Relaxed structures from a DFT study of a Si vacancy near the interface of SiO2 on Si(001) under 1.5% biaxial compression

They can include metastable forms and reference structures, such as a clean host or a free molecule. Learned potentials proposed many of the starting structures, and made any amorphous part.

A periodic cell (H6O69Si132, charge -1, net moment 1 μB), relaxed in r2SCAN:
207
Lattice="10.7253 0 0 0 10.7253 0 0.5164 0.1638 30.357" pbc="T T T"
O 2.808 8.096 0.159
O 8.216 2.7 0.254
Si 1.663 7.012 0.638
Si 3.921 9.212 0.646
Si 4.41 4.07 0.651
Si 1.315 1.35 0.751
Si 7.176 1.554 0.824
Si 9.328 3.763 0.847
Si 7.388 7.313 0.825
Si 9.062 9.019 0.846
Si 2.824 5.346 1.885
Si 2.836 0.084 2.002
Si 8.255 5.481 2.026
Si 5.531 8.132 2.002
Si 5.646 2.771 2.126
Si 0.162 8.119 2.05
Si 8.22 0.012 2.202
Si 0.056 2.614 2.231
Si 4.203 6.693 3.331
Si 4.204 1.405 3.396
Si 1.504 4.056 3.381
Si 1.515 9.47 3.429
Si 6.939 4.153 3.482
Si 9.619 6.731 3.461
Si 6.771 9.458 3.498
Si 9.516 1.321 3.638
Si 2.854 2.737 4.774
Si 0.216 5.391 4.83
Si 5.533 5.443 4.825
Si 2.897 8.077 4.752
Si 8.198 8.083 4.789
Si 5.489 0.091 4.862
Si 8.216 2.791 4.907
Si 0.191 10.72 4.899
Si 1.524 1.393 6.184
Si 6.846 1.427 6.219
Si 4.193 4.074 6.169
Si 1.559 6.75 6.166
Si 6.885 6.775 6.228
Si 4.214 9.411 6.222
Si 9.532 9.389 6.216
Si 9.585 4.128 6.274
Si 8.193 0.053 7.562
Si 0.176 2.708 7.577
Si 5.524 2.768 7.585
Si 2.886 5.421 7.569
Si 0.178 8.045 7.552
Si 2.833 10.752 7.551
Si 8.254 5.519 7.673
Si 5.624 8.137 7.664
Si 4.167 1.387 8.89
Si 9.556 1.351 8.941
Si 1.527 4.049 8.908
Si 1.466 9.426 8.914
Si 6.89 4.101 8.958
Si 4.231 6.76 8.966
Si 9.574 6.923 9.111
Si 7.033 9.448 9.099
Si 2.818 2.673 10.306
Si 8.177 2.68 10.31
Si 10.874 5.349 10.283
Si 2.796 8.066 10.292
Si 10.658 10.518 10.303
Si 5.476 10.769 10.278
Si 5.634 5.49 10.355
Si 8.83 8.685 11.016
Si 1.396 1.232 11.561
Si 4.217 4.054 11.636
Si 6.772 1.357 11.681
Si 9.528 4.019 11.677
Si 1.476 6.657 11.657
Si 7.063 6.906 11.668
Si 4.133 9.426 11.655
Si 8.036 10.423 12.741
Si 10.561 7.908 12.766
Si 10.861 2.587 12.964
Si 2.854 5.325 13.037
Si 5.484 8.046 12.961
Si 2.734 10.719 13.036
Si 5.438 2.703 13.117
Si 8.156 5.346 13.052
Si 9.394 1.104 14.053
Si 1.258 9.215 14.111
Si 1.507 3.927 14.351
Si 4.201 6.738 14.358
Si 6.739 9.356 14.404
Si 4.074 1.336 14.491
Si 6.832 4.05 14.465
Si 9.49 6.646 14.455
Si 8.193 2.482 15.544
Si 10.67 10.511 15.489
Si 2.658 8.009 15.566
Si 10.888 5.253 15.718
Si 5.683 5.63 15.824
Si 8.102 8.022 15.79
Si 5.417 10.691 15.831
Si 2.974 2.878 15.899
O 1.016 0.801 16.212
Si 9.864 3.496 16.828
Si 4.143 4.509 17.03
Si 1.722 6.426 17.006
Si 3.805 9.435 17.009
Si 7.096 1.084 17.062
Si 9.233 9.56 17.062
Si 0.753 1.919 17.355
O 2.266 2.515 17.399
Si 6.77 7.014 17.451
O 2.955 5.509 17.569
O 8.169 10.691 17.611
H 2.912 10.37 17.75
H 9.347 3.845 18.163
O 1.078 7.101 18.343
O 6.636 1.947 18.374
O 4.881 3.926 18.364
O 9.814 8.844 18.427
Si 5.179 8.375 18.548
O 10.962 1.167 18.697
Si 6.184 3.32 19.084
O 9.438 6.271 19.124
Si 10.469 7.529 19.118
O 7.42 4.37 19.157
Si 7.852 5.933 19.328
O 5.753 9.677 19.413
O 4.596 7.36 19.723
Si 10.708 1.2 20.283
O 5.75 3.014 20.597
O 10.901 7.94 20.626
O 9.132 1.149 20.702
O 0.618 2.56 20.847
O 7.624 6.275 20.926
Si 5.476 10.223 20.916
O 0.678 10.588 20.889
O 4.471 0.756 21.018
O 3.177 2.994 21.28
Si 4.428 7.494 21.331
Si 4.609 2.303 21.476
Si 10.765 9.255 21.55
O 6.865 10.714 21.559
O 2.913 7.117 21.738
Si 8.425 0.204 21.822
Si 1.678 3.269 21.822
O 1.419 4.881 21.76
O 4.798 9.014 21.758
O 9.177 9.497 21.794
O 5.392 6.5 22.16
Si 6.915 6.014 22.362
Si 2.22 5.972 22.638
O 6.938 4.454 22.821
O 5.128 2.471 23.008
O 0.785 9.048 22.959
O 8.612 0.854 23.286
O 1.421 2.652 23.295
O 3.368 5.146 23.422
O 7.573 6.865 23.583
Si 6.145 3.444 23.817
O 1.287 6.625 23.778
H 1.876 3.026 24.056
Si 0.635 8.039 24.203
O 9.818 7.775 24.514
Si 8.003 1.156 24.744
O 7.151 2.524 24.674
O 5.321 4.329 24.896
Si 3.875 5.034 24.942
Si 8.425 7.121 24.935
O 7.066 10.637 25.222
O 1.337 8.674 25.489
O 2.764 4.083 25.645
O 3.986 6.484 25.631
O 8.65 5.722 25.735
O 9.238 1.384 25.763
O 7.744 8.177 25.96
O 5.266 8.785 26.085
Si 6.754 9.421 26.249
H 2.817 10.549 26.295
O 0.765 2.638 26.505
Si 2.065 9.375 26.746
Si 4.408 7.573 26.754
Si 9.982 2.199 26.937
Si 2.048 3.499 26.967
O 9.168 3.565 27.247
Si 8.853 5.157 27.242
O 3.079 8.256 27.369
O 3.095 2.535 27.726
O 5.218 4.125 27.737
O 0.967 9.829 27.837
O 6.906 10.012 27.757
O 1.676 4.737 27.928
O 10.082 5.97 27.947
O 5.26 6.791 27.891
O 5.397 1.431 28.045
O 7.503 5.401 28.082
O 10.093 1.203 28.209
Si 4.561 2.773 28.362
Si 5.935 5.42 28.429
Si 6.13 0.214 28.839
Si 0.597 5.478 28.878
Si 10.837 10.668 28.919
O 9.782 9.665 29.625
O 5.045 10.033 29.624
O 1.358 6.672 29.65
H 7.642 7.247 29.741
O 7.154 0.887 29.879
O 10.738 4.404 29.922
O 4.471 3.041 29.955
O 5.731 5.313 30.038
O 1.056 0.464 30.112
H 2.372 2.561 30.237

A periodic cell (H6O69Si132), relaxed in r2SCAN:
207
Lattice="10.7253 0 0 0 10.7253 0 0.5164 0.1638 30.357" pbc="T T T"
O 2.79 8.042 0.177
O 8.199 2.651 0.265
Si 1.632 6.969 0.646
Si 4.365 4.034 0.652
Si 3.899 9.164 0.654
Si 1.279 1.3 0.772
Si 7.152 1.51 0.83
Si 7.356 7.264 0.824
Si 9.016 8.987 0.845
Si 9.319 3.698 0.867
Si 2.767 5.293 1.895
Si 2.804 0.032 2.008
Si 8.243 5.434 2.02
Si 0.111 8.081 2.037
Si 5.506 8.076 2.016
Si 5.615 2.731 2.113
Si 8.189 10.703 2.233
Si 10.741 2.526 2.287
Si 4.152 6.638 3.323
Si 4.176 1.363 3.378
Si 1.446 4.01 3.404
Si 1.442 9.431 3.416
Si 6.928 4.095 3.464
Si 9.589 6.689 3.465
Si 6.754 9.399 3.514
Si 9.48 1.244 3.73
Si 2.808 8.027 4.703
Si 5.462 0.05 4.838
Si 2.808 2.674 4.757
Si 5.499 5.369 4.78
Si 8.177 8.017 4.822
Si 0.164 5.361 4.863
Si 8.195 2.794 4.961
Si 0.141 10.58 4.994
Si 4.195 3.984 6.119
Si 4.075 9.406 6.115
Si 6.853 1.345 6.204
Si 1.449 1.37 6.178
Si 1.531 6.705 6.188
Si 6.8 6.72 6.2
Si 9.499 4.216 6.38
Si 9.544 9.157 6.374
Si 5.511 2.682 7.537
Si 2.894 5.337 7.49
Si 5.417 8.09 7.485
Si 2.773 10.733 7.522
Si 8.198 10.68 7.549
Si 10.841 2.715 7.565
Si 8.128 5.663 7.841
Si 0.182 7.731 7.835
Si 4.145 1.343 8.86
Si 9.513 1.331 8.92
Si 6.823 4.046 8.914
Si 1.513 4.052 8.858
Si 4.163 6.709 8.91
Si 1.48 9.353 8.901
Si 6.801 9.352 8.866
Si 0.192 5.652 9.944
Si 8.131 7.686 9.886
Si 5.502 10.768 10.245
Si 2.806 2.667 10.258
Si 8.192 2.723 10.272
Si 5.456 5.323 10.289
Si 2.861 8.091 10.291
Si 10.832 10.659 10.256
Si 9.595 4.209 11.442
Si 9.428 9.142 11.381
Si 1.464 1.312 11.595
Si 6.818 1.375 11.637
Si 1.514 6.678 11.578
Si 6.847 6.678 11.575
Si 4.173 9.473 11.638
Si 4.15 3.972 11.653
Si 8.121 10.567 12.807
Si 10.889 2.761 12.853
Si 10.78 7.941 12.877
Si 5.537 8.098 12.906
Si 2.861 5.349 12.997
Si 8.219 5.37 12.959
Si 2.806 10.77 13.042
Si 5.488 2.7 13.093
Si 9.472 1.284 14.047
Si 1.395 9.287 14.187
Si 1.532 3.984 14.338
Si 4.246 6.775 14.301
Si 6.89 4.089 14.408
Si 9.515 6.679 14.415
Si 6.82 9.366 14.372
Si 4.138 1.365 14.5
Si 10.725 10.61 15.453
Si 8.244 2.576 15.568
Si 2.77 8.05 15.595
Si 10.921 5.308 15.702
Si 5.725 5.661 15.762
Si 8.15 8.038 15.782
Si 5.495 10.707 15.801
Si 2.999 2.904 15.884
O 1.06 0.856 16.241
Si 9.918 3.572 16.859
Si 7.151 1.124 17.044
Si 4.191 4.535 16.984
Si 1.777 6.464 16.99
Si 3.908 9.474 17.028
Si 9.291 9.603 17.016
Si 0.792 1.976 17.385
O 2.307 2.574 17.396
Si 6.809 7.021 17.43
O 3.007 5.533 17.529
O 8.231 10.731 17.571
H 2.998 10.435 17.709
H 9.432 3.935 18.198
O 4.95 3.957 18.3
O 1.128 7.114 18.33
O 6.671 1.959 18.36
O 9.905 8.888 18.36
Si 5.25 8.397 18.569
O 10.985 1.219 18.712
Si 6.225 3.343 19.064
O 7.472 4.381 19.132
O 9.463 6.332 19.1
Si 10.517 7.571 19.093
Si 7.891 5.945 19.325
O 5.849 9.683 19.429
O 4.652 7.376 19.724
Si 10.717 1.239 20.303
O 5.756 3.057 20.566
O 10.944 7.986 20.595
O 9.139 1.178 20.712
O 0.616 2.605 20.857
O 7.654 6.266 20.919
Si 5.508 10.252 20.916
O 0.689 10.626 20.901
O 4.499 0.785 20.956
O 3.183 3.011 21.244
Si 4.464 7.517 21.335
Si 4.619 2.327 21.441
Si 10.776 9.281 21.543
O 6.874 10.756 21.591
O 2.952 7.124 21.73
O 4.806 9.049 21.743
O 9.179 9.503 21.747
Si 8.442 0.217 21.829
Si 1.697 3.297 21.822
O 1.441 4.908 21.765
O 5.438 6.541 22.169
Si 6.949 6.017 22.367
Si 2.255 5.991 22.643
O 6.941 4.457 22.821
O 5.132 2.478 22.973
O 0.766 9.059 22.961
O 8.654 0.82 23.308
O 1.459 2.665 23.289
O 3.394 5.147 23.422
O 7.635 6.852 23.58
Si 6.148 3.433 23.806
O 1.334 6.656 23.783
H 1.912 3.032 24.055
Si 0.657 8.056 24.215
O 7.154 2.497 24.644
O 9.856 7.755 24.57
Si 7.999 1.127 24.746
O 5.321 4.296 24.901
Si 3.878 5.008 24.949
Si 8.45 7.106 24.957
O 7.047 10.616 25.216
O 1.374 8.723 25.476
O 2.756 4.057 25.639
O 3.981 6.452 25.65
O 9.212 1.347 25.789
O 8.647 5.707 25.767
O 7.742 8.163 25.959
O 5.256 8.754 26.087
Si 6.741 9.399 26.244
H 2.83 10.564 26.391
O 0.744 2.612 26.491
Si 4.398 7.548 26.765
Si 2.071 9.372 26.777
Si 9.969 2.17 26.946
Si 2.028 3.468 26.955
O 9.15 3.531 27.264
Si 8.828 5.12 27.268
O 3.071 8.232 27.384
O 3.067 2.498 27.722
O 5.181 4.095 27.751
O 6.884 9.988 27.756
O 1.648 4.698 27.925
O 5.247 6.767 27.907
O 0.947 9.78 27.865
O 10.043 5.919 28.01
O 5.372 1.4 28.073
O 7.471 5.352 28.102
O 10.099 1.182 28.224
Si 4.525 2.739 28.369
Si 5.903 5.388 28.439
Si 6.109 0.174 28.846
Si 0.58 5.418 28.901
Si 10.812 10.631 28.931
O 9.734 9.643 29.631
O 5.028 9.988 29.639
O 1.338 6.621 29.663
H 7.603 7.2 29.743
O 7.14 0.828 29.895
O 4.419 3.007 29.963
O 10.765 4.332 29.966
O 1.019 0.408 30.146
O 5.684 5.282 30.052
H 2.317 2.528 30.267

A periodic cell (H6O69Si132), relaxed in r2SCAN:
207
Lattice="10.7253 0 0 0 10.7253 0 0.5164 0.1638 30.357" pbc="T T T"
O 2.779 8.073 0.137
O 8.194 2.674 0.23
Si 4.366 4.04 0.616
Si 1.629 6.99 0.597
Si 3.895 9.189 0.61
Si 1.277 1.31 0.718
Si 7.15 1.526 0.782
Si 9.307 3.74 0.81
Si 7.338 7.268 0.786
Si 9.008 8.97 0.786
Si 2.78 5.316 1.842
Si 2.811 0.06 1.964
Si 8.218 5.447 1.99
Si 0.111 8.089 1.999
Si 5.494 8.1 1.97
Si 5.607 2.732 2.077
Si 8.185 10.692 2.148
Si 0.039 2.598 2.195
Si 4.153 6.658 3.278
Si 4.17 1.38 3.364
Si 1.48 4.031 3.353
Si 6.899 4.107 3.428
Si 9.587 6.694 3.422
Si 1.467 9.444 3.364
Si 6.733 9.431 3.461
Si 9.494 1.272 3.566
Si 2.828 8.039 4.681
Si 8.164 8.051 4.741
Si 5.443 0.062 4.832
Si 2.821 2.707 4.754
Si 8.176 2.72 4.828
Si 0.184 5.351 4.8
Si 5.474 5.387 4.751
Si 0.176 10.704 4.847
Si 4.158 4.044 6.148
Si 1.526 6.717 6.134
Si 6.821 6.715 6.124
Si 4.113 9.387 6.144
Si 9.513 9.376 6.141
Si 1.494 1.364 6.171
Si 6.806 1.401 6.185
Si 9.56 4.022 6.188
Si 8.183 5.396 7.513
Si 10.85 8.026 7.498
Si 5.513 8.075 7.517
Si 8.172 10.738 7.504
Si 0.141 2.661 7.582
Si 5.491 2.74 7.571
Si 2.854 5.397 7.555
Si 2.783 10.716 7.556
Si 4.171 1.329 8.882
Si 9.492 1.302 8.947
Si 1.467 4.06 8.899
Si 6.867 4.082 8.937
Si 4.212 6.745 8.945
Si 9.388 6.861 8.872
Si 6.984 9.284 8.872
Si 1.41 9.364 8.92
Si 10.772 5.439 10.249
Si 5.559 10.68 10.247
Si 2.83 2.689 10.301
Si 8.166 2.687 10.312
Si 5.707 5.567 10.336
Si 2.798 8.06 10.293
Si 10.648 10.513 10.329
Si 1.406 1.253 11.6
Si 4.263 4.104 11.635
Si 1.461 6.667 11.645
Si 9.08 8.953 11.623
Si 4.152 9.435 11.641
Si 6.776 1.353 11.674
Si 9.529 4.046 11.666
Si 7.194 7.043 11.711
Si 10.886 2.651 12.981
Si 2.874 5.362 13.022
Si 10.72 7.913 12.97
Si 5.538 8.124 12.981
Si 8.038 10.601 12.963
Si 2.792 10.757 13.049
Si 5.475 2.737 13.11
Si 8.225 5.405 13.076
Si 9.447 1.245 14.187
Si 1.376 9.28 14.219
Si 4.247 6.772 14.347
Si 1.546 3.972 14.368
Si 4.116 1.385 14.507
Si 6.865 4.106 14.471
Si 6.738 9.403 14.503
Si 9.535 6.655 14.553
Si 10.726 10.567 15.542
Si 2.758 8.046 15.628
Si 8.227 2.602 15.655
Si 10.95 5.271 15.782
Si 5.71 5.671 15.825
Si 8.133 8.057 15.845
Si 3.005 2.917 15.916
Si 5.43 10.758 15.897
O 1.083 0.847 16.259
Si 9.93 3.55 16.94
Si 4.184 4.543 17.041
Si 1.782 6.464 17.048
Si 7.126 1.139 17.117
Si 3.854 9.483 17.085
Si 9.278 9.603 17.1
Si 0.812 1.95 17.416
O 2.32 2.564 17.428
Si 6.8 7.028 17.479
O 3.009 5.541 17.608
O 8.214 10.743 17.618
H 2.914 10.374 17.817
O 4.945 3.944 18.346
H 9.495 3.921 18.296
O 1.113 7.145 18.363
O 6.667 1.949 18.455
O 9.855 8.886 18.459
Si 5.231 8.402 18.592
O 11.021 1.163 18.732
Si 6.22 3.347 19.12
O 9.466 6.315 19.14
O 7.47 4.382 19.162
Si 10.504 7.566 19.151
Si 7.887 5.946 19.353
O 5.835 9.684 19.451
O 4.622 7.383 19.74
Si 10.729 1.211 20.317
O 5.747 3.085 20.625
O 9.146 1.146 20.703
O 10.938 7.968 20.655
O 0.609 2.592 20.857
O 7.64 6.277 20.941
Si 5.51 10.248 20.942
O 0.704 10.613 20.943
O 4.512 0.788 20.99
O 3.172 2.993 21.273
Si 4.442 7.521 21.35
Si 4.614 2.329 21.482
Si 10.789 9.274 21.593
O 6.884 10.735 21.611
O 1.436 4.904 21.746
O 2.926 7.14 21.744
Si 8.449 0.215 21.844
Si 1.681 3.292 21.827
O 4.803 9.045 21.768
O 9.196 9.506 21.814
O 5.406 6.523 22.168
Si 6.921 6.019 22.378
Si 2.239 5.984 22.636
O 6.937 4.461 22.839
O 5.122 2.48 23.016
O 0.797 9.055 23.003
O 8.651 0.877 23.3
O 1.422 2.68 23.299
O 3.39 5.147 23.405
O 7.581 6.877 23.585
Si 6.144 3.445 23.83
O 1.313 6.623 23.787
H 1.881 3.046 24.062
Si 0.647 8.024 24.23
O 9.833 7.737 24.529
Si 7.996 1.144 24.745
O 7.147 2.515 24.68
O 5.316 4.326 24.909
Si 3.865 5.022 24.935
Si 8.429 7.107 24.942
O 7.052 10.614 25.181
O 1.335 8.648 25.526
O 2.743 4.062 25.609
O 3.949 6.465 25.641
O 8.617 5.695 25.729
O 9.205 1.341 25.797
O 7.756 8.17 25.962
O 5.266 8.751 26.044
Si 6.745 9.403 26.216
H 2.812 10.547 26.292
O 0.739 2.616 26.474
Si 4.404 7.559 26.743
Si 2.076 9.371 26.761
Si 9.968 2.176 26.94
Si 2.021 3.478 26.928
O 9.155 3.542 27.25
Si 8.828 5.129 27.232
O 3.101 8.265 27.385
O 3.065 2.511 27.688
O 5.184 4.109 27.722
O 6.879 10.001 27.722
O 1.65 4.715 27.892
O 10.052 5.956 27.929
O 5.262 6.777 27.877
O 0.987 9.825 27.863
O 5.365 1.415 28.021
O 7.482 5.358 28.084
O 10.104 1.196 28.225
Si 4.523 2.753 28.332
Si 5.913 5.396 28.411
Si 6.102 0.196 28.801
Si 0.574 5.458 28.841
Si 10.805 10.632 28.919
O 1.337 6.655 29.609
O 9.725 9.61 29.566
O 5.024 10.011 29.596
H 7.583 7.2 29.707
O 7.132 0.865 29.838
O 4.412 3.017 29.927
O 10.724 4.388 29.898
O 5.695 5.285 30.022
H 2.305 2.468 30.128
O 0.957 0.38 30.187

A periodic cell (H6O69Si132), relaxed in r2SCAN:
207
Lattice="10.7253 0 0 0 10.7253 0 0.5164 0.1638 30.357" pbc="T T T"
O 2.778 8.058 0.172
O 8.191 2.66 0.265
Si 1.631 6.976 0.644
Si 4.376 4.036 0.654
Si 3.893 9.172 0.654
Si 1.281 1.299 0.763
Si 7.148 1.516 0.826
Si 7.341 7.262 0.836
Si 9.021 8.971 0.835
Si 9.306 3.721 0.851
Si 2.786 5.309 1.893
Si 2.804 0.036 2.018
Si 8.223 5.435 2.032
Si 5.482 8.081 2.025
Si 5.611 2.729 2.125
Si 0.127 8.085 2.055
Si 10.75 2.568 2.247
Si 8.182 10.683 2.197
Si 4.176 1.362 3.401
Si 1.468 4.024 3.388
Si 4.13 6.653 3.365
Si 6.901 4.108 3.485
Si 9.581 6.699 3.459
Si 1.488 9.424 3.453
Si 6.736 9.407 3.5
Si 9.487 1.246 3.634
Si 2.819 2.696 4.768
Si 0.174 5.369 4.831
Si 5.488 5.404 4.822
Si 2.824 8.027 4.829
Si 8.162 8.042 4.799
Si 5.449 0.026 4.864
Si 8.172 2.708 4.882
Si 0.159 10.662 4.924
Si 1.51 1.343 6.184
Si 6.803 1.359 6.214
Si 4.139 4.046 6.16
Si 9.557 4.042 6.211
Si 6.842 6.73 6.226
Si 9.487 9.34 6.249
Si 1.416 6.734 6.263
Si 4.213 9.353 6.266
Si 0.186 2.709 7.547
Si 5.442 2.677 7.54
Si 8.196 0.045 7.582
Si 8.155 5.341 7.582
Si 2.845 5.419 7.558
Si 2.787 10.676 7.559
Si 10.67 7.968 7.731
Si 5.678 8.113 7.733
Si 4.133 1.315 8.888
Si 9.549 1.401 8.913
Si 6.806 3.975 8.904
Si 1.507 4.051 8.903
Si 4.207 6.74 8.949
Si 1.406 9.359 8.927
Si 9.22 6.647 9.212
Si 7.145 9.459 9.211
Si 5.513 0.057 10.299
Si 2.829 2.679 10.286
Si 8.168 2.687 10.311
Si 5.534 5.349 10.279
Si 10.829 5.318 10.299
Si 2.798 8.059 10.287
Si 10.816 10.729 10.279
Si 9.152 9.38 11.246
Si 7.153 6.662 11.335
Si 1.507 1.305 11.63
Si 1.432 6.693 11.628
Si 4.181 9.408 11.628
Si 6.738 1.44 11.707
Si 4.16 4.042 11.652
Si 9.571 3.958 11.703
Si 5.694 8.035 12.748
Si 10.585 8.017 12.743
Si 8.071 10.681 12.882
Si 10.937 2.622 13.026
Si 8.197 5.341 12.988
Si 2.848 5.394 13.006
Si 2.822 10.722 13.049
Si 5.427 2.764 13.141
Si 1.308 9.274 14.119
Si 9.458 1.25 14.193
Si 4.327 6.788 14.218
Si 6.793 9.352 14.338
Si 1.566 3.994 14.375
Si 9.486 6.71 14.386
Si 4.114 1.362 14.515
Si 6.849 4.111 14.46
Si 2.772 8.039 15.475
Si 10.729 10.558 15.531
Si 8.224 2.618 15.631
Si 10.91 5.335 15.671
Si 5.708 5.697 15.786
Si 8.136 8.064 15.774
Si 5.479 10.689 15.786
Si 3.016 2.909 15.923
O 1.069 0.854 16.247
Si 9.932 3.606 16.876
Si 1.766 6.497 16.938
Si 4.174 4.572 17.009
Si 3.872 9.447 16.974
Si 7.116 1.13 17.055
Si 9.263 9.606 17.064
Si 0.793 1.98 17.384
O 2.311 2.569 17.425
Si 6.818 7.036 17.438
O 2.962 5.553 17.529
O 8.208 10.753 17.588
H 2.956 10.391 17.67
H 9.516 3.981 18.235
O 1.099 7.212 18.241
O 4.938 4.028 18.337
O 6.589 1.96 18.358
O 9.799 8.88 18.434
Si 5.221 8.391 18.542
O 10.965 1.225 18.705
Si 6.206 3.361 19.068
O 7.48 4.37 19.115
O 9.488 6.303 19.104
Si 10.506 7.572 19.089
Si 7.907 5.934 19.317
O 5.787 9.7 19.389
O 4.632 7.375 19.706
Si 10.716 1.234 20.299
O 5.755 3.076 20.576
O 10.969 7.971 20.586
O 9.141 1.173 20.715
O 0.623 2.596 20.856
O 7.662 6.256 20.91
Si 5.492 10.254 20.891
O 0.693 10.617 20.885
O 4.499 0.797 20.959
O 3.185 3.02 21.256
Si 4.457 7.517 21.319
Si 4.621 2.337 21.448
Si 10.786 9.271 21.529
O 6.877 10.73 21.547
O 2.95 7.118 21.725
O 4.795 9.051 21.722
O 9.188 9.489 21.733
Si 8.439 0.197 21.816
Si 1.695 3.294 21.827
O 1.435 4.905 21.774
O 5.442 6.549 22.149
Si 6.952 6.023 22.357
Si 2.256 5.989 22.645
O 6.939 4.468 22.824
O 5.139 2.48 22.98
O 0.769 9.054 22.951
O 8.632 0.794 23.3
O 1.454 2.658 23.293
O 3.401 5.15 23.422
O 7.64 6.867 23.563
Si 6.154 3.44 23.808
O 1.34 6.658 23.787
H 1.905 3.026 24.06
Si 0.662 8.06 24.212
O 7.168 2.506 24.639
O 9.862 7.758 24.574
Si 7.997 1.126 24.742
O 5.323 4.296 24.906
Si 3.88 5.009 24.949
Si 8.449 7.115 24.945
O 7.035 10.627 25.224
O 1.381 8.736 25.468
O 2.755 4.059 25.636
O 8.633 5.71 25.75
O 3.984 6.45 25.654
O 9.216 1.347 25.779
O 7.741 8.172 25.948
O 5.253 8.754 26.091
Si 6.737 9.403 26.245
H 2.844 10.564 26.394
O 0.745 2.612 26.493
Si 4.398 7.547 26.769
Si 2.077 9.376 26.774
Si 9.968 2.17 26.941
Si 2.026 3.475 26.954
Si 8.83 5.128 27.25
O 9.154 3.538 27.251
O 3.068 8.229 27.384
O 3.065 2.511 27.726
O 5.188 4.098 27.751
O 6.88 9.988 27.759
O 1.646 4.709 27.921
O 5.249 6.768 27.912
O 0.952 9.79 27.86
O 10.048 5.94 27.974
O 5.361 1.4 28.064
O 7.479 5.356 28.097
O 10.09 1.179 28.22
Si 4.526 2.745 28.368
Si 5.912 5.39 28.439
Si 6.102 0.181 28.842
Si 0.572 5.439 28.883
Si 10.808 10.629 28.927
O 9.74 9.624 29.62
O 5.026 9.994 29.641
O 1.333 6.632 29.661
H 7.585 7.197 29.756
O 7.127 0.852 29.885
O 10.729 4.362 29.939
O 4.425 3.014 29.963
O 5.704 5.278 30.053
O 1.001 0.405 30.154
H 2.342 2.496 30.238
